Relaxed structures from a DFT study of interstitial N at the prismatic ⟨a⟩ edge dislocation in Ru (P63/mmc)

They can include metastable forms and reference structures, such as a clean host or a free molecule. Learned potentials proposed many of the starting structures, and made any amorphous part.

The defect in the dipole's cell (NRu648), relaxed in PBEsol with the first 422 atoms held:
649
Lattice="36.5623 0 0 1.2785 27.9945 0 0 0 8.4954" pbc="T T T"
Ru 33.139 1.44 0.001
Ru 16.396 1.511 0.001
Ru 13.59 1.647 0.001
Ru 35.95 1.571 0.001
Ru 2.203 1.706 0.001
Ru 5.069 1.844 0.001
Ru 10.767 1.772 0.001
Ru 7.897 1.909 0.001
Ru 20.654 3.629 0.001
Ru 28.887 3.576 0.001
Ru 17.89 3.741 0.001
Ru 31.65 3.666 0.001
Ru 34.426 3.784 0.001
Ru 0.657 3.914 0.001
Ru 15.121 3.865 0.001
Ru 12.313 3.998 0.001
Ru 3.474 4.056 0.001
Ru 9.509 4.143 0.001
Ru 6.395 4.243 0.001
Ru 22.066 5.915 0.001
Ru 24.777 5.869 0.001
Ru 27.488 5.876 0.001
Ru 30.207 5.932 0.001
Ru 19.352 6 0.001
Ru 32.933 6.026 0.001
Ru 16.627 6.112 0.001
Ru 35.669 6.143 0.001
Ru 13.882 6.231 0.001
Ru 1.887 6.271 0.001
Ru 4.671 6.44 0
Ru 8.126 6.424 0.002
Ru 11.076 6.373 0.001
Ru 23.445 8.224 0.001
Ru 26.122 8.202 0.002
Ru 28.802 8.229 0.001
Ru 20.774 8.295 0.001
Ru 31.477 8.304 0.001
Ru 18.115 8.397 0.001
Ru 34.137 8.417 0.001
Ru 15.479 8.521 0.001
Ru 36.764 8.554 0.001
Ru 2.775 8.739 0.001
Ru 12.884 8.674 0.001
Ru 5.314 8.927 0
Ru 10.343 8.872 0.001
Ru 7.816 8.973 0
Ru 24.787 10.545 0.002
Ru 27.44 10.544 0.001
Ru 22.142 10.601 0.001
Ru 30.089 10.6 0.002
Ru 19.509 10.702 0.001
Ru 32.725 10.705 0.001
Ru 16.89 10.828 0.001
Ru 35.343 10.842 0.001
Ru 1.378 11.002 0.001
Ru 14.286 10.968 0.001
Ru 11.699 11.111 0
Ru 3.963 11.15 0
Ru 9.12 11.232 0
Ru 6.54 11.268 0
Ru 18.256 13.143 0.001
Ru 33.964 13.14 0.001
Ru 15.657 13.281 0.001
Ru 36.562 13.297 0.001
Ru 2.6 13.446 0.001
Ru 13.059 13.422 0.001
Ru 10.453 13.534 0
Ru 5.211 13.555 0
Ru 7.834 13.588 0
Ru 17.01 15.596 0.001
Ru 35.2 15.591 0.001
Ru 1.245 15.732 0.001
Ru 14.404 15.726 0.001
Ru 3.868 15.844 0.001
Ru 11.784 15.834 0.001
Ru 6.508 15.903 0
Ru 9.151 15.898 0
Ru 15.769 18.034 0.001
Ru 36.43 18.025 0.001
Ru 2.503 18.141 0.001
Ru 13.133 18.141 0.001
Ru 5.159 18.216 0.001
Ru 7.822 18.243 0
Ru 10.483 18.217 0.001
Ru 1.092 20.422 0.001
Ru 14.523 20.439 0.001
Ru 3.776 20.514 0.001
Ru 11.845 20.524 0.001
Ru 6.469 20.566 0.001
Ru 9.158 20.57 0.001
Ru 2.343 22.786 0.001
Ru 13.249 22.813 0.001
Ru 5.077 22.868 0.001
Ru 7.804 22.904 0.001
Ru 10.526 22.884 0.001
Ru 37.432 25.022 0.001
Ru 3.651 25.136 0.001
Ru 14.694 25.067 0.001
Ru 6.417 25.216 0.001
Ru 9.171 25.229 0.001
Ru 11.925 25.176 0.001
Ru 35.924 27.229 0.001
Ru 16.175 27.292 0.001
Ru 2.173 27.36 0.001
Ru 13.38 27.418 0.001
Ru 4.981 27.483 0.001
Ru 10.567 27.534 0.001
Ru 7.786 27.562 0.001
Ru 14.957 0.839 2.125
Ru 34.579 0.771 2.125
Ru 0.827 0.902 2.125
Ru 3.659 1.037 2.125
Ru 12.157 0.965 2.125
Ru 6.496 1.134 2.125
Ru 9.307 1.102 2.125
Ru 19.245 2.928 2.125
Ru 30.288 2.863 2.125
Ru 16.472 3.05 2.125
Ru 33.07 2.978 2.125
Ru 35.86 3.106 2.125
Ru 2.108 3.243 2.125
Ru 13.678 3.187 2.125
Ru 10.872 3.315 2.124
Ru 4.968 3.399 2.125
Ru 7.934 3.515 2.124
Ru 23.413 5.112 2.125
Ru 26.134 5.093 2.125
Ru 28.861 5.13 2.125
Ru 20.689 5.183 2.125
Ru 31.595 5.213 2.125
Ru 17.957 5.288 2.125
Ru 34.339 5.323 2.125
Ru 0.541 5.446 2.125
Ru 15.217 5.404 2.125
Ru 12.43 5.527 2.125
Ru 3.346 5.568 2.125
Ru 6.318 5.638 2.125
Ru 9.603 5.611 2.124
Ru 24.779 7.427 2.125
Ru 27.469 7.432 2.125
Ru 22.092 7.472 2.125
Ru 30.161 7.484 2.125
Ru 19.414 7.556 2.125
Ru 32.845 7.577 2.125
Ru 16.748 7.666 2.125
Ru 35.508 7.695 2.125
Ru 1.57 7.84 2.125
Ru 14.112 7.795 2.125
Ru 4.108 8.04 2.125
Ru 6.596 8.019 2.122
Ru 11.534 7.96 2.124
Ru 9.025 8.075 2.125
Ru 23.453 9.779 2.125
Ru 26.115 9.755 2.125
Ru 28.778 9.782 2.125
Ru 20.803 9.855 2.125
Ru 31.433 9.858 2.125
Ru 18.169 9.961 2.125
Ru 34.069 9.974 2.125
Ru 15.552 10.085 2.125
Ru 36.681 10.11 2.125
Ru 12.957 10.219 2.124
Ru 2.706 10.267 2.124
Ru 5.28 10.43 2.124
Ru 10.38 10.374 2.124
Ru 7.823 10.495 2.124
Ru 19.533 12.269 2.125
Ru 32.691 12.267 2.125
Ru 16.926 12.399 2.125
Ru 35.298 12.409 2.125
Ru 14.328 12.541 2.125
Ru 1.331 12.571 2.125
Ru 3.927 12.704 2.124
Ru 11.735 12.678 2.124
Ru 6.529 12.803 2.124
Ru 9.135 12.777 2.124
Ru 15.679 14.852 2.125
Ru 36.534 14.86 2.125
Ru 2.579 14.997 2.124
Ru 13.073 14.981 2.124
Ru 5.198 15.096 2.124
Ru 7.83 15.126 2.124
Ru 10.457 15.081 2.124
Ru 1.212 17.295 2.125
Ru 14.427 17.294 2.125
Ru 3.847 17.399 2.124
Ru 11.796 17.395 2.124
Ru 6.497 17.454 2.124
Ru 9.149 17.451 2.124
Ru 2.46 19.695 2.125
Ru 13.163 19.7 2.124
Ru 5.136 19.769 2.124
Ru 7.815 19.795 2.124
Ru 10.493 19.772 2.124
Ru 1.005 21.973 2.125
Ru 14.585 21.995 2.125
Ru 3.73 22.066 2.125
Ru 6.45 22.121 2.124
Ru 9.16 22.127 2.124
Ru 11.872 22.081 2.124
Ru 2.289 24.333 2.125
Ru 5.052 24.422 2.124
Ru 10.537 24.442 2.125
Ru 13.284 24.367 2.125
Ru 7.796 24.463 2.124
Ru 14.748 26.611 2.125
Ru 37.363 26.559 2.125
Ru 3.606 26.682 2.125
Ru 11.949 26.733 2.125
Ru 6.4 26.777 2.125
Ru 9.174 26.795 2.124
Ru 33.139 1.44 4.249
Ru 16.396 1.511 4.249
Ru 13.59 1.647 4.249
Ru 35.95 1.571 4.249
Ru 2.203 1.706 4.249
Ru 5.069 1.844 4.248
Ru 10.767 1.772 4.249
Ru 7.897 1.909 4.248
Ru 20.654 3.629 4.249
Ru 28.887 3.576 4.249
Ru 17.89 3.741 4.249
Ru 31.65 3.666 4.249
Ru 34.426 3.784 4.249
Ru 0.657 3.914 4.249
Ru 15.121 3.864 4.249
Ru 12.313 3.998 4.249
Ru 3.474 4.056 4.248
Ru 9.509 4.143 4.249
Ru 6.395 4.243 4.249
Ru 22.066 5.915 4.249
Ru 24.777 5.869 4.249
Ru 27.488 5.876 4.249
Ru 30.207 5.932 4.249
Ru 19.352 6 4.249
Ru 32.933 6.026 4.249
Ru 16.627 6.112 4.249
Ru 35.669 6.143 4.249
Ru 13.882 6.231 4.248
Ru 1.887 6.271 4.248
Ru 4.671 6.439 4.248
Ru 8.126 6.424 4.25
Ru 11.076 6.373 4.249
Ru 23.445 8.224 4.249
Ru 26.122 8.202 4.249
Ru 28.802 8.229 4.249
Ru 20.774 8.295 4.249
Ru 31.477 8.304 4.249
Ru 18.115 8.397 4.249
Ru 34.137 8.417 4.249
Ru 15.479 8.521 4.249
Ru 36.764 8.554 4.249
Ru 2.775 8.739 4.248
Ru 12.884 8.674 4.248
Ru 5.314 8.927 4.248
Ru 10.343 8.872 4.249
Ru 7.816 8.973 4.247
Ru 24.787 10.545 4.249
Ru 27.44 10.544 4.249
Ru 22.142 10.601 4.249
Ru 30.089 10.6 4.249
Ru 19.509 10.702 4.249
Ru 32.725 10.705 4.249
Ru 16.89 10.828 4.249
Ru 35.343 10.842 4.249
Ru 1.378 11.002 4.248
Ru 14.286 10.968 4.249
Ru 11.699 11.111 4.248
Ru 3.963 11.15 4.248
Ru 9.12 11.232 4.248
Ru 6.54 11.268 4.248
Ru 18.256 13.143 4.249
Ru 33.964 13.14 4.249
Ru 15.657 13.281 4.249
Ru 36.562 13.297 4.249
Ru 2.6 13.446 4.248
Ru 13.059 13.422 4.248
Ru 10.453 13.534 4.248
Ru 5.211 13.555 4.248
Ru 7.834 13.588 4.248
Ru 17.01 15.596 4.249
Ru 35.2 15.591 4.249
Ru 1.245 15.732 4.248
Ru 14.404 15.726 4.248
Ru 3.868 15.844 4.248
Ru 11.784 15.834 4.248
Ru 6.508 15.903 4.248
Ru 9.151 15.898 4.248
Ru 15.769 18.034 4.249
Ru 36.43 18.025 4.249
Ru 2.503 18.141 4.248
Ru 13.133 18.141 4.248
Ru 5.159 18.216 4.248
Ru 7.822 18.243 4.248
Ru 10.483 18.217 4.248
Ru 1.092 20.422 4.249
Ru 14.523 20.439 4.248
Ru 3.776 20.514 4.248
Ru 11.845 20.524 4.248
Ru 6.469 20.566 4.248
Ru 9.158 20.57 4.248
Ru 2.343 22.786 4.249
Ru 13.249 22.813 4.248
Ru 5.077 22.868 4.248
Ru 7.804 22.904 4.248
Ru 10.526 22.884 4.248
Ru 37.432 25.022 4.249
Ru 3.651 25.136 4.249
Ru 14.694 25.067 4.249
Ru 6.417 25.216 4.248
Ru 9.171 25.229 4.248
Ru 11.925 25.176 4.248
Ru 35.924 27.229 4.249
Ru 16.175 27.292 4.249
Ru 2.173 27.36 4.249
Ru 13.38 27.418 4.249
Ru 4.981 27.483 4.249
Ru 10.567 27.534 4.248
Ru 7.786 27.562 4.248
Ru 14.957 0.839 6.372
Ru 34.579 0.771 6.373
Ru 0.827 0.902 6.372
Ru 3.659 1.037 6.372
Ru 12.157 0.965 6.373
Ru 6.496 1.134 6.372
Ru 9.307 1.102 6.372
Ru 19.245 2.928 6.373
Ru 30.288 2.863 6.373
Ru 16.472 3.05 6.373
Ru 33.07 2.978 6.373
Ru 35.86 3.106 6.372
Ru 2.108 3.243 6.372
Ru 13.678 3.187 6.373
Ru 10.872 3.315 6.372
Ru 4.968 3.399 6.372
Ru 7.934 3.515 6.372
Ru 23.413 5.112 6.373
Ru 26.134 5.093 6.373
Ru 28.861 5.13 6.373
Ru 20.689 5.183 6.373
Ru 31.595 5.213 6.373
Ru 17.957 5.288 6.373
Ru 34.339 5.323 6.372
Ru 0.541 5.446 6.372
Ru 15.217 5.404 6.373
Ru 12.43 5.527 6.373
Ru 3.346 5.568 6.373
Ru 6.318 5.638 6.373
Ru 9.602 5.611 6.372
Ru 24.779 7.427 6.373
Ru 27.469 7.432 6.373
Ru 22.092 7.472 6.373
Ru 30.161 7.484 6.373
Ru 19.414 7.556 6.373
Ru 32.845 7.577 6.372
Ru 16.748 7.666 6.373
Ru 35.508 7.695 6.373
Ru 1.57 7.84 6.373
Ru 14.112 7.795 6.372
Ru 4.108 8.04 6.372
Ru 6.596 8.019 6.37
Ru 11.534 7.96 6.372
Ru 9.025 8.075 6.372
Ru 23.453 9.779 6.373
Ru 26.115 9.755 6.373
Ru 28.778 9.782 6.373
Ru 20.803 9.855 6.373
Ru 31.433 9.858 6.373
Ru 18.169 9.961 6.373
Ru 34.069 9.974 6.373
Ru 15.552 10.085 6.372
Ru 36.681 10.11 6.372
Ru 12.957 10.219 6.372
Ru 2.706 10.267 6.372
Ru 5.28 10.43 6.371
Ru 10.38 10.374 6.372
Ru 7.823 10.495 6.371
Ru 19.533 12.269 6.373
Ru 32.691 12.267 6.373
Ru 16.926 12.399 6.372
Ru 35.298 12.409 6.372
Ru 14.328 12.541 6.372
Ru 1.331 12.571 6.372
Ru 3.927 12.704 6.372
Ru 11.735 12.678 6.372
Ru 6.529 12.803 6.371
Ru 9.135 12.777 6.371
Ru 15.679 14.852 6.372
Ru 36.534 14.86 6.372
Ru 2.579 14.997 6.372
Ru 13.073 14.981 6.372
Ru 5.198 15.096 6.371
Ru 7.83 15.126 6.372
Ru 10.457 15.081 6.371
Ru 1.212 17.295 6.372
Ru 14.427 17.294 6.372
Ru 3.847 17.399 6.372
Ru 11.796 17.395 6.372
Ru 6.497 17.454 6.372
Ru 9.149 17.451 6.372
Ru 2.46 19.695 6.372
Ru 13.163 19.7 6.372
Ru 5.136 19.769 6.372
Ru 7.815 19.795 6.372
Ru 10.493 19.772 6.372
Ru 1.005 21.973 6.372
Ru 14.585 21.995 6.372
Ru 3.73 22.066 6.372
Ru 6.45 22.121 6.372
Ru 9.16 22.127 6.372
Ru 11.872 22.081 6.372
Ru 2.289 24.333 6.372
Ru 5.052 24.422 6.372
Ru 10.537 24.442 6.372
Ru 13.284 24.367 6.372
Ru 7.796 24.463 6.372
Ru 14.748 26.611 6.372
Ru 37.363 26.559 6.372
Ru 3.606 26.682 6.372
Ru 11.949 26.733 6.372
Ru 6.4 26.777 6.372
Ru 9.174 26.795 6.372
Ru 24.768 1.195 0.004
Ru 27.542 1.221 0.004
Ru 21.993 1.254 0.004
Ru 30.343 1.324 0.002
Ru 19.194 1.382 0.002
Ru 26.141 3.532 0.002
Ru 23.401 3.55 0.002
Ru 23.478 12.912 0.001
Ru 26.107 12.87 0.001
Ru 28.737 12.906 0.001
Ru 20.862 13.011 0.001
Ru 31.356 13.005 0.001
Ru 24.798 15.211 0.001
Ru 27.405 15.201 0
Ru 22.195 15.307 0.001
Ru 30.01 15.292 0
Ru 19.605 15.446 0.002
Ru 32.603 15.431 0.001
Ru 20.967 17.769 0.001
Ru 18.377 17.905 0.002
Ru 33.816 17.888 0.001
Ru 24.865 19.918 0.024
Ru 27.341 19.919 0.011
Ru 22.372 20.008 0.001
Ru 19.806 20.196 0.002
Ru 32.372 20.164 0
Ru 17.18 20.327 0.002
Ru 34.994 20.302 0.002
Ru 24.366 22.368 0.047
Ru 27.725 22.365 0.046
Ru 30.643 22.43 0.007
Ru 21.47 22.459 0.011
Ru 18.714 22.591 0.003
Ru 33.42 22.557 0.002
Ru 15.975 22.708 0.002
Ru 36.169 22.676 0.002
Ru 26.041 24.483 0.022
Ru 29.028 24.635 0.007
Ru 23.072 24.667 0.009
Ru 20.254 24.809 0.003
Ru 31.854 24.764 0.002
Ru 17.463 24.946 0.003
Ru 34.656 24.898 0.003
Ru 24.648 26.874 0.006
Ru 27.444 26.856 0.005
Ru 21.785 27.024 0.005
Ru 30.307 26.981 0.004
Ru 33.123 27.102 0.003
Ru 18.979 27.158 0.004
Ru 23.379 0.448 2.13
Ru 26.153 0.43 2.13
Ru 28.972 0.53 2.127
Ru 20.56 0.575 2.127
Ru 31.771 0.643 2.126
Ru 17.765 0.703 2.126
Ru 22.016 2.815 2.127
Ru 24.768 2.764 2.127
Ru 27.521 2.781 2.127
Ru 24.786 12.098 2.125
Ru 27.43 12.096 2.125
Ru 22.152 12.16 2.125
Ru 30.068 12.157 2.125
Ru 26.101 14.408 2.124
Ru 28.724 14.448 2.124
Ru 23.48 14.457 2.125
Ru 20.873 14.565 2.125
Ru 31.335 14.555 2.124
Ru 18.276 14.711 2.125
Ru 33.935 14.705 2.125
Ru 27.388 16.739 2.124
Ru 24.806 16.754 2.126
Ru 22.226 16.874 2.123
Ru 29.969 16.852 2.122
Ru 19.641 17.018 2.125
Ru 32.556 17 2.124
Ru 17.042 17.165 2.126
Ru 35.155 17.157 2.125
Ru 26.101 19.039 2.115
Ru 23.568 19.1 2.116
Ru 28.621 19.069 2.112
Ru 21.036 19.313 2.128
Ru 31.153 19.276 2.125
Ru 33.733 19.446 2.127
Ru 18.447 19.47 2.127
Ru 15.818 19.597 2.126
Ru 36.362 19.581 2.126
Ru 22.781 21.586 2.119
Ru 29.344 21.551 2.121
Ru 32.087 21.732 2.125
Ru 20.039 21.761 2.127
Ru 17.299 21.882 2.125
Ru 34.846 21.854 2.125
Ru 24.405 23.831 2.13
Ru 27.671 23.801 2.13
Ru 21.617 23.994 2.127
Ru 30.49 23.955 2.125
Ru 18.811 24.132 2.128
Ru 33.304 24.091 2.128
Ru 36.082 24.215 2.125
Ru 16.046 24.254 2.125
Ru 26.045 26.059 2.142
Ru 23.179 26.21 2.127
Ru 28.905 26.174 2.126
Ru 20.345 26.347 2.127
Ru 31.753 26.301 2.127
Ru 34.561 26.432 2.126
Ru 17.542 26.485 2.126
Ru 25.971 21.624 2.405
Ru 23.402 3.55 4.25
Ru 23.478 12.911 4.249
Ru 26.107 12.87 4.249
Ru 28.738 12.905 4.249
Ru 20.863 13.011 4.249
Ru 31.356 13.005 4.249
Ru 24.798 15.212 4.248
Ru 27.405 15.201 4.248
Ru 22.196 15.31 4.248
Ru 30.009 15.296 4.248
Ru 19.605 15.447 4.249
Ru 32.602 15.432 4.248
Ru 26.099 17.5 4.248
Ru 23.544 17.602 4.249
Ru 28.649 17.58 4.246
Ru 31.225 17.74 4.248
Ru 20.969 17.767 4.25
Ru 18.379 17.906 4.25
Ru 33.815 17.888 4.249
Ru 24.887 19.904 4.22
Ru 27.31 19.93 4.222
Ru 19.814 20.2 4.249
Ru 32.363 20.168 4.249
Ru 34.993 20.303 4.249
Ru 24.225 22.365 4.239
Ru 27.839 22.371 4.225
Ru 33.423 22.557 4.25
Ru 15.976 22.708 4.25
Ru 36.168 22.676 4.249
Ru 34.658 24.898 4.25
Ru 24.768 1.194 4.252
Ru 27.541 1.219 4.251
Ru 21.994 1.252 4.251
Ru 30.344 1.325 4.25
Ru 19.193 1.384 4.25
Ru 26.141 3.532 4.25
Ru 22.387 20.022 4.254
Ru 29.808 19.973 4.252
Ru 17.181 20.328 4.25
Ru 30.646 22.43 4.25
Ru 21.467 22.459 4.253
Ru 18.708 22.59 4.251
Ru 26.038 24.406 4.256
Ru 23.048 24.684 4.256
Ru 29.054 24.65 4.253
Ru 20.255 24.809 4.253
Ru 31.852 24.764 4.252
Ru 17.461 24.946 4.25
Ru 27.449 26.846 4.252
Ru 24.641 26.866 4.253
Ru 21.782 27.028 4.253
Ru 30.31 26.985 4.251
Ru 33.122 27.102 4.25
Ru 18.979 27.157 4.25
Ru 26.04 21.626 5.92
Ru 26.097 19.033 6.347
Ru 23.377 0.448 6.375
Ru 26.155 0.43 6.374
Ru 28.971 0.529 6.376
Ru 20.562 0.574 6.376
Ru 31.771 0.643 6.374
Ru 17.766 0.703 6.374
Ru 22.016 2.814 6.374
Ru 24.768 2.763 6.374
Ru 27.521 2.781 6.374
Ru 24.786 12.098 6.372
Ru 27.43 12.096 6.372
Ru 22.152 12.16 6.373
Ru 30.067 12.157 6.372
Ru 26.101 14.408 6.373
Ru 28.724 14.448 6.371
Ru 23.48 14.457 6.372
Ru 20.874 14.567 6.373
Ru 31.335 14.556 6.372
Ru 18.277 14.711 6.372
Ru 33.934 14.705 6.372
Ru 27.387 16.74 6.373
Ru 24.806 16.753 6.374
Ru 22.227 16.876 6.372
Ru 29.968 16.854 6.37
Ru 19.641 17.018 6.373
Ru 32.555 17 6.372
Ru 17.042 17.165 6.373
Ru 35.155 17.157 6.372
Ru 23.579 19.107 6.378
Ru 28.609 19.073 6.373
Ru 21.038 19.316 6.373
Ru 31.15 19.278 6.372
Ru 33.732 19.446 6.372
Ru 18.448 19.47 6.373
Ru 15.818 19.596 6.372
Ru 36.362 19.58 6.372
Ru 22.753 21.584 6.382
Ru 29.357 21.554 6.375
Ru 32.088 21.734 6.375
Ru 20.041 21.763 6.376
Ru 17.299 21.882 6.375
Ru 34.845 21.855 6.374
Ru 24.413 23.834 6.363
Ru 27.674 23.811 6.358
Ru 21.622 23.993 6.384
Ru 30.484 23.955 6.383
Ru 18.809 24.131 6.375
Ru 33.307 24.091 6.374
Ru 36.081 24.215 6.373
Ru 16.046 24.254 6.374
Ru 26.046 26.055 6.373
Ru 23.185 26.2 6.382
Ru 28.904 26.169 6.381
Ru 20.342 26.348 6.376
Ru 31.754 26.302 6.376
Ru 34.561 26.432 6.373
Ru 17.543 26.485 6.374
N 26.05 21.519 7.866
Ru 26.098 17.514 8.493
Ru 23.541 17.594 8.495
Ru 28.652 17.574 8.492
Ru 31.228 17.741 8.495
Ru 29.822 19.969 8.492
